Relaxed structures: R-3m Ba2NF(01-12) on R-3c Al2O3(0001)

2 cells of Ba2NF(01-12) on 3 of Al2O3(0001), with [20-2-1] along [10-10]; the film is strained by +3.4% and +2.4% in the plane and −2.5% along its normal. The learned potential PET-MAD placed the film on the substrate, for up to three pairs of terminations. DFT then relaxed up to 6 Å on each side of the interface, with the rest of the substrate held and the rest of the film rigid, and the same atoms of each slab alone.

The interface (48 Al, 28 Ba, 14 F, 14 N and 72 O atoms), relaxed in r2SCAN+rVV10:
176
Lattice="0 8.2256 0 -7.1236 -4.1128 0 0 0 53.76" pbc="T T F"
Al -2.374 -1.37 7.266
Al -4.748 2.742 7.266
Al 0.001 2.742 7.266
O -6.32 -2.845 7.459
O -4.053 -1.332 7.458
O -6.249 0.062 7.458
O -1.5 0.062 7.458
O -3.945 1.268 7.459
O -6.427 2.781 7.458
O -1.678 2.781 7.458
O -3.874 4.175 7.458
O -1.571 5.381 7.459
Al -2.374 1.37 8.341
Al -4.749 5.483 8.341
Al 0 5.483 8.341
Al -4.749 0 8.605
Al 0 0 8.605
Al -2.374 4.112 8.605
O -5.489 -1.463 9.605
O -3.112 0.089 9.605
O -5.646 1.371 9.606
O -0.896 1.371 9.606
O -3.115 2.649 9.605
O -5.486 4.202 9.605
O -0.737 4.202 9.605
O -3.271 5.484 9.606
O -0.74 6.762 9.605
Al -4.749 2.741 10.48
Al 0 2.741 10.48
Al -2.374 6.854 10.48
Al -4.749 -2.742 10.937
Al -2.375 1.371 10.937
Al 0 5.484 10.937
O -6.396 -2.631 11.782
O -3.829 -1.371 11.782
O -6.396 -0.111 11.782
O -1.647 -0.111 11.782
O -4.022 1.482 11.782
O -6.203 2.742 11.782
O -1.454 2.742 11.782
O -4.022 4.001 11.782
O -1.647 5.595 11.782
Al -4.749 0 12.62
Al 0 0 12.62
Al -2.374 4.113 12.62
Al -2.374 -1.371 13.103
Al -4.749 2.742 13.103
Al 0 2.742 13.103
O -5.476 -1.259 13.941
O -3.295 0 13.941
O -5.476 1.26 13.941
O -0.727 1.259 13.941
O -3.102 2.853 13.941
O -5.669 4.113 13.941
O -0.92 4.113 13.941
O -3.102 5.372 13.941
O -0.727 6.966 13.941
Al -4.749 -2.742 14.779
Al -2.374 1.371 14.779
Al 0 5.484 14.779
Al -4.749 0 15.262
Al 0 0 15.262
Al -2.374 4.113 15.262
O -6.203 -2.742 16.1
O -4.022 -1.482 16.1
O -6.396 0.111 16.1
O -1.647 0.111 16.1
O -3.829 1.371 16.1
O -6.396 2.63 16.1
O -1.647 2.631 16.1
O -4.022 4.224 16.1
O -1.454 5.484 16.1
Al -2.374 -1.371 16.938
Al -4.749 2.742 16.938
Al 0 2.742 16.938
Al -4.749 -2.742 17.421
Al -2.374 1.371 17.421
Al 0 5.484 17.421
O -5.669 -1.371 18.259
O -3.102 -0.111 18.259
O -5.476 1.482 18.259
O -0.727 1.482 18.259
O -3.295 2.742 18.259
O -5.476 4.001 18.259
O -0.727 4.001 18.259
O -3.102 5.595 18.259
O -0.92 6.855 18.259
Al -4.764 -0.03 19.114
Al -0.014 0.029 19.118
Al -2.339 4.113 19.125
Al -4.752 2.74 19.435
Al -7.12 -1.37 19.606
Al -2.38 -1.371 19.62
O -6.389 -2.841 20.449
O -4.044 -1.254 20.416
O -6.22 0.016 20.437
O -1.442 0.028 20.415
O -1.643 2.845 20.44
O -1.649 5.352 20.417
O -4.029 1.37 20.486
O -6.299 2.811 20.489
O -3.941 4.034 20.523
Al -4.757 -2.701 21.536
Al -2.332 1.368 21.465
Al -0.03 5.47 21.469
Al -4.735 -0.02 21.728
Al -0.05 0.029 21.746
Al -2.353 4.148 21.781
Al -4.745 2.781 21.93
O -3.127 0.037 22.519
O -0.789 6.808 22.515
O -5.455 -1.387 22.629
O -5.578 1.366 22.569
O -3.106 2.694 22.555
O -5.577 4.173 22.589
O -0.782 4.215 22.64
O -3.235 5.468 22.566
O -0.852 1.366 22.677
Al -7.088 -1.325 23.085
Al -2.408 6.81 23.375
Ba -3.387 1.227 24.802
Ba -6.694 2.671 24.827
N -2.221 -1.105 25.176
N -5.711 0.598 26.242
F -5.745 4.406 26.573
F -2.188 2.425 26.704
Ba -4.452 -1.558 27.031
Ba -0.849 4.471 27.559
Ba -1.125 0.188 27.73
Ba -4.655 2.276 27.958
F -7.116 -1.759 29.076
N -3.332 0.226 29.166
N -7.05 2.278 29.3
F -3.362 4.398 29.275
Ba -5.797 0.43 30.849
Ba -2.352 2.073 30.787
Ba -5.914 4.129 30.787
Ba -2.235 6.599 30.849
F -4.675 -1.845 32.39
N -1.115 0.213 32.392
N -4.677 2.269 32.392
F -1.113 4.324 32.39
Ba -7.113 -2.061 33.958
Ba -3.434 0.409 34.019
Ba -6.996 2.466 34.019
Ba -3.552 4.109 33.958
F -5.874 0.191 35.561
N -2.314 2.248 35.562
N -5.876 4.305 35.562
F -2.312 6.36 35.561
Ba -4.751 -2.082 37.129
Ba -1.189 4.088 37.129
Ba -1.072 0.388 37.19
Ba -4.634 2.445 37.19
N -7.076 -1.885 38.733
F -3.512 0.17 38.731
F -7.074 2.226 38.731
N -3.514 4.284 38.733
Ba -5.95 -0.046 40.299
Ba -2.388 6.123 40.299
Ba -2.271 2.424 40.361
Ba -5.833 4.48 40.361
N -4.735 -1.921 41.844
N -1.173 4.248 41.844
F -1.272 -0.041 42.073
F -4.834 2.015 42.073
Ba -7.117 -1.94 43.34
Ba -3.555 4.229 43.34
Ba -3.675 -0.151 43.725
Ba -0.113 6.018 43.725
F -2.361 2.191 44.809
F -5.922 4.247 44.809
N -6.25 -0.366 45.199
N -2.688 5.803 45.199
Ba -4.9 -2.177 46.445
Ba -1.338 3.992 46.445

The strained slab of R-3m Ba2NF(01-12) alone (28 Ba, 14 F and 14 N atoms), relaxed in r2SCAN+rVV10:
56
Lattice="0 8.2256 0 -7.1236 -4.1128 0 0 0 35.84" pbc="T T F"
Ba -3.271 0.606 7.078
Ba -6.834 2.661 7.079
N -5.505 0.865 8.307
N -1.946 7.032 8.31
F -2.261 2.363 8.719
F -5.824 4.42 8.718
Ba -4.493 -1.47 9.797
Ba -0.932 4.699 9.799
Ba -1.038 0.359 10.165
Ba -4.6 2.416 10.164
F -6.921 -1.516 11.392
F -3.362 4.653 11.393
N -3.454 0.305 11.626
N -7.015 2.36 11.625
Ba -2.325 2.148 13.133
Ba -5.887 4.205 13.133
Ba -5.77 0.506 13.194
Ba -2.208 6.675 13.194
F -4.648 -1.769 14.736
N -1.088 0.288 14.737
N -4.65 2.345 14.737
F -1.086 4.4 14.736
Ba -7.086 -1.985 16.303
Ba -3.524 4.184 16.303
Ba -3.407 0.484 16.365
Ba -6.969 2.541 16.365
F -5.847 0.266 17.906
N -2.287 2.324 17.908
N -5.849 4.38 17.908
F -2.285 6.435 17.906
Ba -4.724 -2.006 19.474
Ba -1.045 0.464 19.536
Ba -4.606 2.52 19.536
Ba -1.162 4.163 19.474
N -7.048 -1.81 21.079
F -3.485 0.245 21.077
F -7.047 2.302 21.077
N -3.487 4.359 21.079
Ba -5.923 0.029 22.645
Ba -2.361 6.198 22.645
Ba -2.244 2.499 22.706
Ba -5.806 4.556 22.706
N -4.708 -1.845 24.19
N -1.146 4.324 24.19
F -1.245 0.034 24.419
F -4.807 2.09 24.419
Ba -7.09 -1.864 25.686
Ba -3.528 4.305 25.686
Ba -3.648 -0.075 26.07
Ba -0.086 6.094 26.07
F -2.333 2.266 27.155
F -5.895 4.323 27.155
N -6.223 -0.291 27.544
N -2.661 5.878 27.544
Ba -4.873 -2.102 28.791
Ba -1.311 4.067 28.791
